Relaxed surfaces of Ca7Tl2AlO2 (Amm2)

Miller indices refer to the conventional cell with roughly a = 4.8 Å, b = 4.8 Å, c = 23.4 Å. A slab's termination, or an adsorbate's site, needn't be the most stable one. Unless it was free, the lattice is the bulk crystal's, which may come from another functional.

A (001) slab (1 Al, 7 Ca, 2 O and 2 Tl atoms), relaxed in r2SCAN+rVV10 with the first 3 atoms held:
12
Lattice="4.7254 0 0 0 4.9107 0 0 0 24.4871" pbc="T T F"
O 2.363 0 12.118
Ca 2.363 2.455 12.146
Ca 0 0 12.158
Ca 0 0 7.265
Tl 2.363 2.455 7.775
Al 0 2.455 9.677
Ca 2.363 0 9.793
Ca 2.363 0 14.524
Tl 0 2.455 14.592
O 2.363 0 16.825
Ca 2.363 2.455 16.848
Ca 0 0 16.913

A (010) slab (5 Al, 35 Ca, 10 O and 10 Tl atoms), relaxed in r2SCAN+rVV10:
60
Lattice="4.9107 0 0 0 23.5907 0 0 0 24.4708" pbc="T T F"
Ca 0 4.77 7.152
Ca 0 18.858 7.214
Ca 0 9.266 7.428
Ca 0 14.255 7.424
Ca 0 0.013 7.45
O 0 2.459 7.542
O 0 21.169 7.549
Ca 2.455 2.467 7.58
Ca 2.455 21.169 7.602
Al 2.455 6.69 7.729
Tl 2.455 16.838 7.668
Tl 2.455 11.774 7.784
Tl 2.455 0.017 9.789
O 0 9.293 9.835
O 0 14.279 9.836
Ca 0 2.414 9.851
Tl 2.455 4.794 9.929
Ca 0 6.951 9.864
Ca 2.455 9.264 9.887
Ca 0 11.763 9.872
Ca 2.455 14.273 9.892
Ca 0 16.627 9.874
Al 2.455 18.767 9.907
Ca 0 21.178 9.86
Ca 0 0.004 12.235
O 0 2.382 12.235
Ca 2.455 2.361 12.235
Ca 0 4.709 12.235
Al 2.455 6.817 12.235
Ca 0 9.33 12.235
Tl 2.455 11.783 12.235
Ca 0 14.203 12.235
Tl 2.455 16.743 12.235
Ca 0 18.898 12.235
O 0 21.226 12.235
Ca 2.455 21.225 12.235
Tl 2.455 4.794 14.542
Ca 0 2.414 14.62
Ca 0 6.951 14.607
O 0 9.293 14.636
Ca 2.455 9.264 14.584
Ca 0 11.763 14.599
O 0 14.279 14.635
Ca 2.455 14.273 14.579
Ca 0 16.627 14.596
Al 2.455 18.767 14.564
Ca 0 21.178 14.61
Tl 2.455 0.017 14.682
Al 2.455 6.69 16.742
Tl 2.455 11.774 16.687
Tl 2.455 16.838 16.803
O 0 2.459 16.929
Ca 2.455 2.467 16.891
O 0 21.169 16.922
Ca 2.455 21.169 16.869
Ca 0 0.013 17.021
Ca 0 9.266 17.043
Ca 0 14.255 17.047
Ca 0 4.77 17.319
Ca 0 18.858 17.257

A (011) slab (6 Al, 42 Ca, 12 O and 12 Tl atoms), relaxed in r2SCAN+rVV10 with the first 26 atoms held:
72
Lattice="4.9107 0 0 0 24.0593 0 0 0 28.9201" pbc="T T F"
Ca 0 11.094 12.143
Ca 0 23.123 12.143
Ca 2.455 1.419 12.615
O 0 1.455 12.622
Ca 2.455 13.449 12.615
O 0 13.484 12.622
Ca 0 3.738 13.08
Ca 0 15.767 13.08
Al 2.455 5.813 13.495
Al 2.455 17.843 13.495
Ca 0 8.295 13.992
Ca 0 20.324 13.992
Tl 2.455 10.639 14.462
Tl 2.455 22.668 14.462
Ca 0 0.924 14.926
Ca 0 12.954 14.926
Tl 2.455 3.397 15.421
Tl 2.455 15.427 15.421
Ca 0 5.512 15.845
Ca 0 17.541 15.845
O 0 7.792 16.301
Ca 2.455 7.819 16.307
O 0 19.821 16.301
Ca 2.455 19.849 16.307
Ca 0 10.166 16.777
Ca 0 22.195 16.777
Ca 0 0.426 7.516
Ca 0 4.967 7.991
Ca 2.455 14.317 7.991
O 0 2.621 8.065
O 0 14.732 8.106
Ca 2.455 2.744 8.2
Ca 0 16.895 8.234
Al 2.455 6.576 9.017
Ca 0 9.188 9.204
Al 2.455 18.682 9.187
Ca 0 21.094 9.215
Tl 2.455 23.686 9.584
Tl 2.455 11.529 9.883
Ca 0 13.889 10.166
Ca 0 2.052 10.333
Tl 2.455 16.304 10.837
Tl 2.455 4.335 10.924
Ca 0 6.438 11.18
Ca 0 18.488 11.262
O 0 8.728 11.605
Ca 2.455 8.723 11.635
O 0 20.812 11.609
Ca 2.455 20.841 11.636
O 0 0.518 17.319
Ca 2.455 0.506 17.285
Ca 2.455 12.443 17.285
O 0 12.499 17.319
Ca 0 2.809 17.746
Ca 0 14.829 17.661
Al 2.455 4.869 18
Al 2.455 16.952 18.079
Ca 0 7.164 18.573
Ca 0 19.386 18.739
Tl 2.455 21.769 19.029
Tl 2.455 9.632 19.332
Ca 0 0.009 19.728
Ca 0 12.183 19.714
Tl 2.455 14.59 19.799
Tl 2.455 2.605 19.976
Ca 2.455 6.539 20.686
Ca 0 16.441 20.686
O 0 18.597 20.823
Ca 0 4.314 20.912
O 0 6.644 20.851
Ca 2.455 19.019 20.928
Ca 0 8.831 21.393

A (100) slab (3 Al, 21 Ca, 6 O and 6 Tl atoms), relaxed in r2SCAN+rVV10 with the first 12 atoms held:
36
Lattice="4.7254 0 0 -2.3627 11.7953 0 0 0 27.2967" pbc="T T F"
Ca 0 2.401 12.421
Al 2.363 4.92 12.421
Tl 0 6.911 12.421
Ca 2.363 9.401 12.421
Tl 0 11.794 12.421
Ca 0 0.008 14.876
O 0 2.429 14.876
Ca 2.363 2.389 14.876
Ca 0 4.754 14.876
Ca 2.363 7.037 14.876
Ca 0 9.433 14.876
O 2.363 9.365 14.876
Ca 0 2.541 7.4
Ca 2.363 9.254 7.385
Tl 2.363 0.004 7.73
Al 2.363 5.079 7.698
Tl 0 6.762 7.668
O 0 2.441 9.934
Ca 2.363 2.438 9.936
Ca 0 9.395 9.935
O 2.363 9.352 9.938
Ca 0 0.01 9.954
Ca 0 4.731 10.05
Ca 2.363 7.061 10.066
Ca 0 2.43 17.28
Ca 2.363 9.367 17.291
Tl 0 11.79 17.312
Al 2.363 4.948 17.433
Tl 0 6.89 17.421
Ca 0 0.009 19.64
O 0 2.384 19.588
O 2.363 9.417 19.601
Ca 2.363 2.346 19.723
Ca 0 9.475 19.75
Ca 0 4.643 19.854
Ca 2.363 7.165 19.922
